Relaxed surfaces of CaGeSe2 (Pm)

Miller indices refer to the conventional cell with roughly a = 4.2 Å, b = 4.1 Å, c = 5.9 Å, beta = 91.1°. A slab's termination, or an adsorbate's site, needn't be the most stable one. Unless it was free, the lattice is the bulk crystal's, which may come from another functional.

A (110) slab (5 Ca, 5 Ge and 10 Se atoms), relaxed in r2SCAN with the first 4 atoms held:
20
Lattice="5.8621 0 0 -0.0892 5.9209 0 0 0 27.0218" pbc="T T F"
Se 0.038 2.853 13.368
Se 3.154 0.072 13.506
Ca 0.122 5.838 13.492
Ge 3.269 2.647 13.654
Se 3.12 0.088 7.593
Se -0.043 2.82 7.709
Ca 0.083 5.811 7.677
Ge 3.259 2.63 7.842
Ge 0.303 2.686 10.388
Se 0.199 0.068 10.542
Se 2.953 2.857 10.463
Ca 3.032 5.843 10.5
Se 0.228 0.102 16.41
Ge 0.32 2.701 16.415
Se 3.015 2.873 16.44
Ca 3.061 5.853 16.44
Ge 3.345 2.642 19.106
Se 0.001 2.863 19.186
Ca 0.128 5.856 19.269
Se 3.171 0.118 19.364

A (010) slab (8 Ca, 8 Ge and 16 Se atoms), relaxed in r2SCAN:
32
Lattice="5.9216 0 0 0.1765 8.4361 0 0 0 31.2998" pbc="T T F"
Se 0.324 2.102 7.526
Ge 2.744 2.168 7.924
Ca 0.067 0.161 9.549
Ca 5.996 4.068 9.535
Se 3.016 4.328 9.496
Se 2.99 0.243 9.639
Ge 2.837 5.959 11.536
Se 0.236 6.287 11.462
Se 0.21 2.091 11.641
Ge 2.845 1.88 11.665
Ca 5.961 4.234 13.61
Se 2.982 4.376 13.614
Ca 6.078 8.385 13.605
Se 2.922 0.111 13.652
Ge 2.769 1.838 15.639
Se 0.156 2.07 15.637
Ge 2.857 6.056 15.661
Se 0.244 6.288 15.663
Se 3.011 4.329 17.648
Ca 5.873 0.016 17.69
Se 2.893 0.158 17.686
Ca 5.99 4.167 17.695
Ge 2.933 6.098 19.635
Se 0.298 6.309 19.659
Ge 2.749 1.741 19.764
Se 0.148 2.069 19.837
Se 3.079 4.461 21.66
Se 2.928 0.11 21.803
Ca 0.156 4.379 21.751
Ca 6.084 8.286 21.765
Ge 2.832 6.386 23.375
Se 0.413 6.32 23.773

A (001) slab (3 Ca, 3 Ge and 6 Se atoms), relaxed in r2SCAN with the first 4 atoms held:
12
Lattice="4.07 0 0 0 4.219 0 0 0 29.7943" pbc="T T F"
Ca 0 4.096 13.43
Se 2.035 2.003 13.585
Ge 2.035 2.162 16.162
Se 0 3.855 16.364
Se 2.035 2.161 7.526
Ca 0 0.033 7.693
Ge 2.035 2.25 10.336
Se 0 3.893 10.476
Se 2.035 1.829 19.38
Ca 0 3.917 19.395
Ge 2.035 2.044 21.997
Se 0 3.651 22.257

A (111) slab (6 Ca, 6 Ge and 12 Se atoms), relaxed in r2SCAN with the first 8 atoms held:
24
Lattice="5.8621 0 0 2.7365 6.6439 0 0 0 29.4191" pbc="T T F"
Ca 2.948 3.987 12.73
Se 5.891 4.12 12.811
Se 0.038 0.033 13.913
Ge 6.005 6.366 14.079
Ca 5.984 2.658 15.34
Se 3.065 2.79 15.421
Se 5.811 5.348 16.523
Ge 3.18 5.036 16.689
Se 3.076 0.085 7.478
Ca 0.119 0.143 7.679
Ge 3.138 2.291 8.806
Se 5.669 2.625 8.821
Ca 5.812 5.305 10.062
Se 2.887 5.475 10.173
Se 2.871 1.379 11.234
Ge 6.094 1.162 11.315
Ca 3.113 1.302 17.979
Se 6.053 1.468 18.042
Se 3.005 3.958 19.314
Ge 6.145 3.674 19.408
Ca 0.215 0.066 20.546
Se 3.172 0.187 20.689
Ge 3.42 2.509 21.565
Se 5.924 2.676 21.722
